Relaxed structures from a DFT study of MoOBr2 adsorbed on Si-terminated tetragonal MoSi2(112)

They can include metastable forms and reference structures, such as a clean host or a free molecule. Learned potentials proposed many of the starting structures, and made any amorphous part.

A slab (Br2Mo25OSi60), relaxed in rev-vdW-DF2 with the first 48 atoms held:
88
Lattice="12.8556 0 0 -3.222 9.6417 0 0 0 25" pbc="T T F"
Si 3.178 3.18 6
Si 9.606 3.18 6
Si -0.039 6.394 6
Si 6.389 6.394 6
Si 3.172 9.608 6
Si 9.6 9.608 6
Si 5.609 2.397 6.673
Si 12.036 2.397 6.673
Si 2.392 5.611 6.673
Si 8.82 5.611 6.673
Si -0.825 8.825 6.673
Si 5.603 8.825 6.673
Mo 1.581 1.583 7.321
Mo 8.009 1.583 7.321
Mo 4.793 4.797 7.321
Mo 11.22 4.797 7.321
Mo 1.576 8.011 7.321
Mo 8.004 8.011 7.321
Si 3.982 0.769 7.968
Si 10.41 0.769 7.968
Si 0.765 3.983 7.968
Si 7.193 3.983 7.968
Si 3.977 7.197 7.968
Si 10.404 7.197 7.968
Si 3.196 3.199 8.641
Si 9.624 3.199 8.641
Si -0.02 6.413 8.641
Si 6.407 6.413 8.641
Si 3.191 9.627 8.641
Si 9.619 9.627 8.641
Mo 5.597 2.385 9.289
Mo 12.024 2.385 9.289
Mo 2.38 5.599 9.289
Mo 8.808 5.599 9.289
Mo -0.836 8.813 9.289
Mo 5.591 8.813 9.289
Si 1.57 1.571 9.937
Si 7.997 1.571 9.937
Si 4.781 4.785 9.937
Si 11.209 4.785 9.937
Si 1.564 7.999 9.937
Si 7.992 7.999 9.937
Si 4 0.787 10.609
Si 10.428 0.787 10.609
Si 0.784 4.001 10.609
Si 7.212 4.001 10.609
Si 3.995 7.215 10.609
Si 10.423 7.215 10.609
Mo 3.19 3.199 11.271
Mo 9.617 3.188 11.268
Mo -0.026 6.399 11.259
Mo 6.401 6.403 11.282
Mo 3.181 9.615 11.296
Mo 9.611 9.612 11.279
Si 12.034 2.398 11.846
Si 2.4 5.602 11.84
Si -0.825 8.823 11.842
Si 5.615 2.406 11.874
Si 8.812 5.614 11.855
Si 5.563 8.849 11.89
Si 1.57 8.008 12.56
Si 8.07 7.972 12.642
Si 1.593 1.562 12.724
Si 8.047 1.605 12.737
Si 4.771 4.796 12.676
Si 11.236 4.763 12.701
Mo 3.992 0.782 13.151
Mo 10.467 0.822 13.168
Mo 0.823 3.999 13.167
Mo 7.236 4.044 13.168
Mo -2.388 7.235 13.181
Mo 3.995 7.206 13.201
Si 0.001 6.34 13.843
Si 6.322 0.309 13.884
Si 3.203 3.142 13.871
Si 9.65 3.131 13.886
Si 6.335 6.244 13.923
Si 9.642 9.568 13.882
Si -0.544 2.28 14.319
Si 9.123 5.472 14.32
Si 6.252 8.531 14.294
Si 5.588 2.588 14.407
Si 2.433 5.565 14.42
Si -0.646 8.79 14.387
O 3.523 8.614 14.838
Mo 1.61 7.892 15.078
Br 2.46 5.953 16.797
Br -0.259 8.55 16.834

A slab (Br2Mo25OSi60), relaxed in rev-vdW-DF2 with the first 48 atoms held:
88
Lattice="12.8556 0 0 -3.222 9.6417 0 0 0 25" pbc="T T F"
Si 3.178 3.18 6
Si 9.606 3.18 6
Si -0.039 6.394 6
Si 6.389 6.394 6
Si 3.172 9.608 6
Si 9.6 9.608 6
Si 5.609 2.397 6.673
Si 12.036 2.397 6.673
Si 2.392 5.611 6.673
Si 8.82 5.611 6.673
Si -0.825 8.825 6.673
Si 5.603 8.825 6.673
Mo 1.581 1.583 7.321
Mo 8.009 1.583 7.321
Mo 4.793 4.797 7.321
Mo 11.22 4.797 7.321
Mo 1.576 8.011 7.321
Mo 8.004 8.011 7.321
Si 3.982 0.769 7.968
Si 10.41 0.769 7.968
Si 0.765 3.983 7.968
Si 7.193 3.983 7.968
Si 3.977 7.197 7.968
Si 10.404 7.197 7.968
Si 3.196 3.199 8.641
Si 9.624 3.199 8.641
Si -0.02 6.413 8.641
Si 6.407 6.413 8.641
Si 3.191 9.627 8.641
Si 9.619 9.627 8.641
Mo 5.597 2.385 9.289
Mo 12.024 2.385 9.289
Mo 2.38 5.599 9.289
Mo 8.808 5.599 9.289
Mo -0.836 8.813 9.289
Mo 5.591 8.813 9.289
Si 1.57 1.571 9.937
Si 7.997 1.571 9.937
Si 4.781 4.785 9.937
Si 11.209 4.785 9.937
Si 1.564 7.999 9.937
Si 7.992 7.999 9.937
Si 4 0.787 10.609
Si 10.428 0.787 10.609
Si 0.784 4.001 10.609
Si 7.212 4.001 10.609
Si 3.995 7.215 10.609
Si 10.423 7.215 10.609
Mo 3.188 3.204 11.285
Mo 9.613 3.191 11.261
Mo -0.029 6.398 11.258
Mo 6.394 6.406 11.271
Mo 3.181 9.592 11.283
Mo 9.617 9.616 11.273
Si 12.024 2.401 11.846
Si 2.369 5.629 11.837
Si 8.823 5.624 11.842
Si -0.818 8.817 11.842
Si 5.6 2.41 11.856
Si 5.604 8.819 11.86
Si 1.576 7.977 12.571
Si 1.583 1.551 12.692
Si 8.035 1.579 12.709
Si 4.816 4.782 12.723
Si 11.241 4.789 12.729
Si 8.012 7.997 12.75
Mo 4.046 0.769 13.165
Mo 10.444 0.81 13.173
Mo 0.799 4.005 13.162
Mo 7.242 4.036 13.17
Mo -2.402 7.239 13.18
Mo 4.016 7.26 13.234
Si 3.22 2.991 13.9
Si 9.654 3.145 13.862
Si 0.026 6.382 13.924
Si 6.445 6.381 13.869
Si 3.225 9.616 13.919
Si 9.631 9.586 13.872
Si 2.72 5.223 14.224
Si -0.604 2.317 14.323
Si 5.937 2.277 14.324
Si 9.092 5.503 14.313
Si -0.696 8.762 14.389
Si 5.823 8.763 14.359
Mo 1.638 8.137 15.099
O 2.978 6.562 15.171
Br -0.354 8.751 16.791
Br 3.192 9.279 16.832

A slab (Br2Mo25OSi60), relaxed in rev-vdW-DF2 with the first 48 atoms held:
88
Lattice="12.8556 0 0 -3.222 9.6417 0 0 0 25" pbc="T T F"
Si 3.178 3.18 6
Si 9.606 3.18 6
Si -0.039 6.394 6
Si 6.389 6.394 6
Si 3.172 9.608 6
Si 9.6 9.608 6
Si 5.609 2.397 6.673
Si 12.036 2.397 6.673
Si 2.392 5.611 6.673
Si 8.82 5.611 6.673
Si -0.825 8.825 6.673
Si 5.603 8.825 6.673
Mo 1.581 1.583 7.321
Mo 8.009 1.583 7.321
Mo 4.793 4.797 7.321
Mo 11.22 4.797 7.321
Mo 1.576 8.011 7.321
Mo 8.004 8.011 7.321
Si 3.982 0.769 7.968
Si 10.41 0.769 7.968
Si 0.765 3.983 7.968
Si 7.193 3.983 7.968
Si 3.977 7.197 7.968
Si 10.404 7.197 7.968
Si 3.196 3.199 8.641
Si 9.624 3.199 8.641
Si -0.02 6.413 8.641
Si 6.407 6.413 8.641
Si 3.191 9.627 8.641
Si 9.619 9.627 8.641
Mo 5.597 2.385 9.289
Mo 12.024 2.385 9.289
Mo 2.38 5.599 9.289
Mo 8.808 5.599 9.289
Mo -0.836 8.813 9.289
Mo 5.591 8.813 9.289
Si 1.57 1.571 9.937
Si 7.997 1.571 9.937
Si 4.781 4.785 9.937
Si 11.209 4.785 9.937
Si 1.564 7.999 9.937
Si 7.992 7.999 9.937
Si 4 0.787 10.609
Si 10.428 0.787 10.609
Si 0.784 4.001 10.609
Si 7.212 4.001 10.609
Si 3.995 7.215 10.609
Si 10.423 7.215 10.609
Mo 6.401 6.405 11.245
Mo 3.185 9.613 11.243
Mo 3.186 3.189 11.257
Mo 9.618 3.208 11.284
Mo -0.016 6.395 11.253
Mo 9.611 9.614 11.287
Si 5.604 2.406 11.843
Si 2.395 5.624 11.846
Si -0.817 8.816 11.847
Si 12.021 2.401 11.85
Si 8.802 5.62 11.861
Si 5.606 8.823 11.896
Si 8.007 7.995 12.588
Si 8.02 1.539 12.734
Si 1.608 1.584 12.688
Si 4.808 4.774 12.717
Si 11.235 4.791 12.739
Si 1.581 7.988 12.748
Mo 4.022 0.806 13.162
Mo 10.445 0.781 13.17
Mo 0.81 4.025 13.173
Mo 7.225 4.017 13.162
Mo 4.036 7.242 13.176
Mo 10.44 7.219 13.154
Si 3.198 9.546 13.835
Si 3.221 3.13 13.861
Si 9.632 3.078 13.889
Si -0.009 6.377 13.861
Si 6.424 6.384 13.862
Si 9.625 9.553 13.948
Si -0.592 2.296 14.295
Si 5.903 2.252 14.301
Si 2.664 5.505 14.309
Si -0.689 8.795 14.312
Si 9.127 5.384 14.398
Si 5.794 8.773 14.633
Mo 8.194 7.909 15.137
O 8.748 6.152 15.822
Br 4.774 9.223 16.674
Br 8.425 9.489 17.017

A slab (Br2Mo25OSi60), relaxed in rev-vdW-DF2 with the first 48 atoms held:
88
Lattice="12.8556 0 0 -3.222 9.6417 0 0 0 25" pbc="T T F"
Si 3.178 3.18 6
Si 9.606 3.18 6
Si -0.039 6.394 6
Si 6.389 6.394 6
Si 3.172 9.608 6
Si 9.6 9.608 6
Si 5.609 2.397 6.673
Si 12.036 2.397 6.673
Si 2.392 5.611 6.673
Si 8.82 5.611 6.673
Si -0.825 8.825 6.673
Si 5.603 8.825 6.673
Mo 1.581 1.583 7.321
Mo 8.009 1.583 7.321
Mo 4.793 4.797 7.321
Mo 11.22 4.797 7.321
Mo 1.576 8.011 7.321
Mo 8.004 8.011 7.321
Si 3.982 0.769 7.968
Si 10.41 0.769 7.968
Si 0.765 3.983 7.968
Si 7.193 3.983 7.968
Si 3.977 7.197 7.968
Si 10.404 7.197 7.968
Si 3.196 3.199 8.641
Si 9.624 3.199 8.641
Si -0.02 6.413 8.641
Si 6.407 6.413 8.641
Si 3.191 9.627 8.641
Si 9.619 9.627 8.641
Mo 5.597 2.385 9.289
Mo 12.024 2.385 9.289
Mo 2.38 5.599 9.289
Mo 8.808 5.599 9.289
Mo -0.836 8.813 9.289
Mo 5.591 8.813 9.289
Si 1.57 1.571 9.937
Si 7.997 1.571 9.937
Si 4.781 4.785 9.937
Si 11.209 4.785 9.937
Si 1.564 7.999 9.937
Si 7.992 7.999 9.937
Si 4 0.787 10.609
Si 10.428 0.787 10.609
Si 0.784 4.001 10.609
Si 7.212 4.001 10.609
Si 3.995 7.215 10.609
Si 10.423 7.215 10.609
Mo 9.617 3.189 11.244
Mo 9.598 9.628 11.234
Mo 3.197 3.191 11.259
Mo -0.035 6.406 11.287
Mo 6.408 6.412 11.288
Mo 3.182 9.619 11.26
Si 5.616 2.391 11.845
Si -0.837 8.837 11.844
Si 5.615 8.828 11.849
Si 12.041 2.397 11.895
Si 2.394 5.594 11.85
Si 8.832 5.591 11.858
Si 11.208 4.797 12.588
Si 7.991 1.596 12.71
Si 4.769 4.799 12.73
Si 1.568 8.039 12.692
Si 7.999 8.028 12.731
Si 1.542 1.591 12.77
Mo 4.014 0.818 13.167
Mo 10.464 0.822 13.182
Mo 0.783 4.017 13.165
Mo 7.233 4.005 13.16
Mo 4.008 7.246 13.175
Mo 10.426 7.228 13.153
Si 9.58 9.628 13.832
Si 6.342 0.006 13.861
Si 3.117 3.215 13.875
Si 9.606 3.209 13.861
Si -0.093 6.423 13.949
Si 6.306 6.425 13.879
Si 5.523 2.623 14.313
Si 2.295 5.821 14.301
Si -0.878 8.977 14.309
Si 5.498 9.107 14.309
Si 8.601 5.909 14.396
Si -0.852 2.572 14.629
Mo 11.13 4.977 15.137
O 9.368 5.521 15.818
Br -0.378 1.548 16.664
Br -0.143 5.194 17.014

A slab (Br2Mo25OSi60), relaxed in rev-vdW-DF2 with the first 48 atoms held:
88
Lattice="12.8556 0 0 -3.222 9.6417 0 0 0 25" pbc="T T F"
Si 3.178 3.18 6
Si 9.606 3.18 6
Si -0.039 6.394 6
Si 6.389 6.394 6
Si 3.172 9.608 6
Si 9.6 9.608 6
Si 5.609 2.397 6.673
Si 12.036 2.397 6.673
Si 2.392 5.611 6.673
Si 8.82 5.611 6.673
Si -0.825 8.825 6.673
Si 5.603 8.825 6.673
Mo 1.581 1.583 7.321
Mo 8.009 1.583 7.321
Mo 4.793 4.797 7.321
Mo 11.22 4.797 7.321
Mo 1.576 8.011 7.321
Mo 8.004 8.011 7.321
Si 3.982 0.769 7.968
Si 10.41 0.769 7.968
Si 0.765 3.983 7.968
Si 7.193 3.983 7.968
Si 3.977 7.197 7.968
Si 10.404 7.197 7.968
Si 3.196 3.199 8.641
Si 9.624 3.199 8.641
Si -0.02 6.413 8.641
Si 6.407 6.413 8.641
Si 3.191 9.627 8.641
Si 9.619 9.627 8.641
Mo 5.597 2.385 9.289
Mo 12.024 2.385 9.289
Mo 2.38 5.599 9.289
Mo 8.808 5.599 9.289
Mo -0.836 8.813 9.289
Mo 5.591 8.813 9.289
Si 1.57 1.571 9.937
Si 7.997 1.571 9.937
Si 4.781 4.785 9.937
Si 11.209 4.785 9.937
Si 1.564 7.999 9.937
Si 7.992 7.999 9.937
Si 4 0.787 10.609
Si 10.428 0.787 10.609
Si 0.784 4.001 10.609
Si 7.212 4.001 10.609
Si 3.995 7.215 10.609
Si 10.423 7.215 10.609
Mo 3.175 3.2 11.234
Mo -0.027 6.404 11.244
Mo 9.615 3.191 11.26
Mo 6.409 6.405 11.259
Mo 3.176 9.62 11.287
Mo 9.619 9.626 11.288
Si 5.596 2.41 11.844
Si 12.049 2.4 11.849
Si 8.827 5.605 11.846
Si 2.397 5.612 11.895
Si -0.813 8.805 11.858
Si 5.606 8.808 11.85
Si 1.564 8.011 12.588
Si 1.577 1.601 12.732
Si 8.001 1.611 12.691
Si 11.201 4.809 12.709
Si 7.981 8.012 12.73
Si 4.753 4.805 12.772
Mo 4.004 0.801 13.153
Mo 10.44 0.818 13.175
Mo 0.819 4.036 13.181
Mo 7.226 4.032 13.167
Mo -2.411 7.219 13.16
Mo 3.994 7.231 13.166
Si 3.158 3.2 13.833
Si 9.553 3.219 13.861
Si -0.038 6.423 13.86
Si 6.329 6.429 13.875
Si 3.119 9.636 13.948
Si 9.518 9.639 13.879
Si 5.558 2.547 14.309
Si 11.93 2.681 14.309
Si 8.735 5.835 14.313
Si 5.508 9.034 14.301
Si -1.043 9.123 14.396
Si 2.358 5.786 14.628
Mo 1.486 8.191 15.136
O -0.276 8.734 15.817
Br 2.829 4.761 16.663
Br 3.069 8.41 17.013
